Relaxed point defects in ScSi (Pnma)

Each is one defect in a periodic cell, named by the atoms that it adds and removes. Nearby atoms may have rearranged, and its site needn't be the most stable one. Unless it was free, the lattice is the bulk crystal's, which may come from another functional.

One Sc vacancy (Sc23Si24), relaxed in r2SCAN:
47
Lattice="7.3927 -3.6617 -5.336 14.7854 -7.3234 0 -7.3927 -7.3234 0" pbc="T T T"
Sc 8.717 -13.731 -4.721
Sc 16.123 -13.708 -4.704
Sc 8.724 -10.084 -4.708
Sc 16.113 -10.057 -4.705
Sc 8.724 -6.43 -4.701
Si 10.792 -15.557 -4.613
Si 3.353 -11.864 -4.637
Si 10.802 -11.906 -4.613
Si 18.191 -11.898 -4.602
Si 3.371 -8.267 -4.638
Si 10.793 -8.242 -4.602
Si 7.1 -11.908 -3.397
Si 14.49 -11.9 -3.397
Si -0.236 -8.269 -3.4
Si 7.1 -8.239 -3.399
Si 14.486 -8.229 -3.399
Si 7.155 -4.55 -3.398
Sc 12.433 -13.743 -3.291
Sc 5.053 -10.075 -3.302
Sc 12.42 -10.072 -3.288
Sc 5.036 -6.412 -3.3
Sc 12.405 -6.391 -3.298
Sc 5.005 -2.737 -3.269
Sc 2.352 -11.904 -2.053
Sc 2.355 -8.24 -2.057
Sc 9.751 -15.551 -2.029
Sc 9.756 -11.908 -2.026
Sc 9.76 -8.24 -2.033
Sc 2.365 -4.574 -2.037
Si 7.683 -13.73 -1.947
Si 0.28 -10.071 -1.938
Si 7.695 -10.087 -1.931
Si 15.079 -10.05 -1.935
Si 0.291 -6.415 -1.948
Si 7.673 -6.403 -1.94
Si 3.991 -10.072 -0.744
Si 11.397 -10.074 -0.712
Si -3.405 -6.407 -0.731
Si 3.986 -6.415 -0.733
Si 11.385 -6.401 -0.722
Si 3.982 -2.736 -0.704
Sc 6.074 -11.907 -0.623
Sc -1.329 -8.237 -0.631
Sc 6.064 -8.246 -0.622
Sc 13.464 -8.218 -0.628
Sc -1.324 -4.581 -0.625
Sc 6.053 -4.58 -0.633

One Si vacancy (Sc24Si23, net moment 0.7 μB), relaxed in r2SCAN:
47
Lattice="7.3927 -3.6617 -5.336 14.7854 -7.3234 0 -7.3927 -7.3234 0" pbc="T T T"
Sc 8.744 -13.729 -4.673
Sc 16.088 -13.743 -4.695
Sc 1.313 -10.072 -4.689
Sc 8.723 -10.074 -4.715
Sc 16.112 -10.065 -4.713
Sc 8.698 -6.399 -4.695
Si 10.801 -15.565 -4.602
Si 3.403 -11.908 -4.62
Si 10.8 -11.898 -4.605
Si 18.188 -11.907 -4.607
Si 3.399 -8.236 -4.609
Si 10.797 -8.227 -4.619
Si 7.104 -11.904 -3.393
Si 14.484 -11.874 -3.402
Si 7.091 -8.268 -3.403
Si 14.498 -8.232 -3.394
Sc 12.44 -13.741 -3.308
Sc 5.016 -10.083 -3.298
Sc 12.422 -10.055 -3.304
Si -0.272 -8.273 -3.332
Sc 5.057 -6.4 -3.308
Sc 12.43 -6.407 -3.309
Si 7.126 -4.544 -3.329
Sc 5.045 -2.748 -3.311
Sc 9.757 -15.566 -2.035
Sc 2.349 -11.945 -2.046
Sc 9.761 -11.898 -2.035
Sc 2.346 -8.199 -2.042
Sc 9.754 -8.238 -2.046
Si 0.289 -6.4 -1.954
Sc 2.355 -4.575 -2.044
Si 7.691 -13.729 -1.936
Si 7.68 -10.075 -1.936
Si 15.079 -10.064 -1.939
Si 7.684 -6.419 -1.95
Si 3.942 -10.069 -0.754
Si 4.042 -2.747 -0.75
Si 11.387 -10.07 -0.732
Si -3.401 -6.409 -0.731
Si 3.987 -6.403 -0.735
Si 11.381 -6.413 -0.733
Sc 6.058 -11.901 -0.612
Sc -1.314 -8.204 -0.637
Sc 6.05 -8.227 -0.639
Sc 13.464 -8.236 -0.606
Sc -1.335 -4.594 -0.636
Sc 6.082 -4.612 -0.635
